Relaxed structures: SrBeSbH

In SrBeSbH, one Sb atom in 9 was replaced by As, Sn or Bi. All runs used one cell of 36 atoms, in which the atoms and the lattice relaxed.

SrBeSbH (P3m1), relaxed in PBEsol:
{"group": "P3m1", "cell": {"a": 4.194, "c": 4.829}, "sites": [["Be", "1b", "1/3", "2/3", 0.6022], ["H", "1b", "1/3", "2/3", 0.9063], ["Sb", "1c", "2/3", "1/3", 0.4775], ["Sr", "1a", 0, 0, 0.0005]]}

As substituting for Sb in SrBeSbH (P3m1), 1 in 9, relaxed in r2SCAN:
{"group": "R3m", "cell": {"a": 12.639, "c": 14.73}, "sites": [["As", "3a", 0, 0, 0.7149], ["Be", "9b", 0.2104, 0.1052, 0.7545], ["Be", "9b", 0.2219, 0.1109, 0.424], ["Be", "9b", 0.2222, 0.4444, 0.7574], ["H", "9b", 0.2163, 0.1082, 0.8534], ["H", "9b", 0.2221, 0.4441, 0.8562], ["H", "9b", 0.2222, 0.4443, 0.1894], ["Sb", "3a", 0, 0, 0.0492], ["Sb", "3a", 0, 0, 0.3824], ["Sb", "18c", 0, 0.3319, 0.7155], ["Sr", "9b", 0.1106, 0.2213, 0.5584], ["Sr", "9b", 0.1107, 0.2214, 0.8899], ["Sr", "9b", 0.1111, 0.2222, 0.2234]]}

As substituting for Sb in SrBeSbH (P3m1), 1 in 9, relaxed in PBEsol:
{"group": "R3m", "cell": {"a": 12.509, "c": 14.429}, "sites": [["As", "3a", 0, 0, 0.7151], ["Be", "9b", 0.2109, 0.1055, 0.7534], ["Be", "9b", 0.2219, 0.111, 0.4231], ["Be", "9b", 0.2222, 0.4444, 0.7565], ["H", "9b", 0.2178, 0.1089, 0.8554], ["H", "9b", 0.222, 0.444, 0.8583], ["H", "9b", 0.2221, 0.4443, 0.1915], ["Sb", "3a", 0, 0, 0.0488], ["Sb", "3a", 0, 0, 0.3819], ["Sb", "18c", 0.0014, 0.3346, 0.3818], ["Sr", "9b", 0.1106, 0.2211, 0.5578], ["Sr", "9b", 0.1106, 0.2212, 0.8891], ["Sr", "9b", 0.1111, 0.2222, 0.2227]]}

Sn substituting for Sb in SrBeSbH (P3m1), 1 in 9, spin-polarized, relaxed in r2SCAN:
{"group": "R3m", "cell": {"a": 12.775, "c": 14.666}, "sites": [["Be", "9b", 0.221, 0.1105, 0.0894], ["Be", "9b", 0.2215, 0.443, 0.4203], ["Be", "9b", 0.2221, 0.1111, 0.4256], ["H", "9b", 0.2202, 0.1101, 0.8529], ["H", "9b", 0.2205, 0.1102, 0.1886], ["H", "9b", 0.2218, 0.1109, 0.5249], ["Sb", "3a", 0, 0, 0.0462], ["Sb", "3a", 0, 0, 0.3837], ["Sb", "18c", 0.0017, 0.3336, 0.0489], ["Sn", "3a", 0, 0, 0.7205], ["Sr", "9b", 0.1082, 0.5541, 0.5551], ["Sr", "9b", 0.1082, 0.5541, 0.2246], ["Sr", "9b", 0.111, 0.2219, 0.2237]]}

Sn substituting for Sb in SrBeSbH (P3m1), 1 in 9, spin-polarized, relaxed in PBEsol (doubtful):
{"group": "R3m", "cell": {"a": 12.6, "c": 14.459}, "sites": [["Be", "9b", 0.2218, 0.1109, 0.0895], ["Be", "9b", 0.2218, 0.4436, 0.4205], ["Be", "9b", 0.2221, 0.1111, 0.4239], ["H", "9b", 0.2216, 0.1108, 0.8557], ["H", "9b", 0.2219, 0.111, 0.1911], ["H", "9b", 0.2219, 0.111, 0.5255], ["Sb", "3a", 0, 0, 0.0476], ["Sb", "3a", 0, 0, 0.3819], ["Sb", "18c", 0, 0.3343, 0.7151], ["Sn", "3a", 0, 0, 0.7162], ["Sr", "9b", 0.1104, 0.5552, 0.5547], ["Sr", "9b", 0.1106, 0.5553, 0.2241], ["Sr", "9b", 0.111, 0.222, 0.2229]]}

Bi substituting for Sb in SrBeSbH (P3m1), 1 in 9, relaxed in r2SCAN:
{"group": "R3m", "cell": {"a": 12.742, "c": 14.814}, "sites": [["Be", "9b", 0.2203, 0.4407, 0.4248], ["Be", "9b", 0.2221, 0.4443, 0.0904], ["Be", "9b", 0.2222, 0.1111, 0.0906], ["Bi", "3a", 0, 0, 0.7134], ["H", "9b", 0.2217, 0.4434, 0.5229], ["H", "9b", 0.2221, 0.1111, 0.1888], ["H", "9b", 0.2222, 0.1111, 0.522], ["Sb", "3a", 0, 0, 0.0484], ["Sb", "3a", 0, 0, 0.3817], ["Sb", "18c", 0.0004, 0.3334, 0.0485], ["Sr", "9b", 0.1108, 0.5554, 0.2224], ["Sr", "9b", 0.1108, 0.5554, 0.5566], ["Sr", "9b", 0.1111, 0.5555, 0.8897]]}

Bi substituting for Sb in SrBeSbH (P3m1), 1 in 9, relaxed in PBEsol:
{"group": "R3m", "cell": {"a": 12.61, "c": 14.514}, "sites": [["Be", "9b", 0.2204, 0.4407, 0.4241], ["Be", "9b", 0.2222, 0.4443, 0.0894], ["Be", "9b", 0.2222, 0.1111, 0.0897], ["Bi", "3a", 0, 0, 0.7128], ["H", "9b", 0.2219, 0.4437, 0.525], ["H", "9b", 0.2221, 0.111, 0.1909], ["H", "9b", 0.2222, 0.1111, 0.524], ["Sb", "3a", 0, 0, 0.048], ["Sb", "3a", 0, 0, 0.3812], ["Sb", "18c", 0, 0.3336, 0.7147], ["Sr", "9b", 0.1106, 0.5553, 0.2216], ["Sr", "9b", 0.1107, 0.5553, 0.556], ["Sr", "9b", 0.111, 0.5555, 0.889]]}
